Relaxed surfaces of Zr3Sn2C2 (R-3m)

Miller indices refer to the conventional cell with roughly a = 3.4 Å, c = 37.8 Å. A slab's termination, or an adsorbate's site, needn't be the most stable one. Unless it was free, the lattice is the bulk crystal's, which may come from another functional.

A (0001) slab (2 C, 2 Sn and 3 Zr atoms), relaxed in RPBE:
7
Lattice="3.4074 0 0 -1.7037 2.9509 0 0 0 25.0776" pbc="T T F"
Sn 0 0 7.304
Zr 0 1.967 9.963
C 1.704 0.984 11.125
Zr 0 0 12.539
C 0 1.967 13.953
Zr 1.704 0.984 15.114
Sn 0 0 17.774

A (0001) slab with CO added as an adsorbate (9 C, 1 O, 8 Sn and 12 Zr atoms), relaxed in RPBE with the first 16 atoms held:
30
Lattice="6.8148 0 0 -3.4074 5.9018 0 0 0 25.0776" pbc="T T F"
Sn 0 0 6.054
Sn 3.407 0 6.054
Sn -1.704 2.951 6.054
Sn 1.704 2.951 6.054
Zr 0 1.967 8.713
Zr 3.407 1.967 8.713
Zr -1.704 4.918 8.713
Zr 1.704 4.918 8.713
C 1.704 0.984 9.875
C 5.111 0.984 9.875
C 0 3.935 9.875
C 3.407 3.935 9.875
Zr 0 0 11.289
Zr 3.407 0 11.289
Zr -1.704 2.951 11.289
Zr 1.704 2.951 11.289
C -0.001 1.968 12.699
C 3.408 1.968 12.699
C -1.704 4.917 12.699
C 1.704 4.918 12.705
Zr 1.704 0.984 13.842
Zr 5.111 0.986 13.875
Zr -0.002 3.933 13.875
Zr 3.409 3.933 13.875
Sn 0.048 0.028 16.431
Sn 3.358 0.028 16.432
Sn 1.704 2.894 16.432
Sn 5.11 2.951 16.484
C 1.703 4.918 18.105
O 1.703 4.918 19.276

A (0001) slab with CO added as an adsorbate (9 C, 1 O, 8 Sn and 12 Zr atoms), relaxed in RPBE with the first 16 atoms held:
30
Lattice="6.8148 0 0 -3.4074 5.9018 0 0 0 25.0776" pbc="T T F"
Sn 0 0 6.054
Sn 3.407 0 6.054
Sn -1.704 2.951 6.054
Sn 1.704 2.951 6.054
Zr 0 1.967 8.713
Zr 3.407 1.967 8.713
Zr -1.704 4.918 8.713
Zr 1.704 4.918 8.713
C 1.704 0.984 9.875
C 5.111 0.984 9.875
C 0 3.935 9.875
C 3.407 3.935 9.875
Zr 0 0 11.289
Zr 3.407 0 11.289
Zr -1.704 2.951 11.289
Zr 1.704 2.951 11.289
C 0 1.967 12.698
C 3.407 1.967 12.699
C -1.704 4.918 12.699
C 1.704 4.918 12.699
Zr 1.704 0.984 13.868
Zr 5.111 0.984 13.868
Zr 0 3.935 13.869
Zr 3.407 3.934 13.87
Sn 0 0 16.498
Sn 3.407 0.002 16.498
Sn -1.702 2.949 16.497
Sn 1.702 2.949 16.497
C 3.407 5.897 21.205
O 0 1.104 21.468
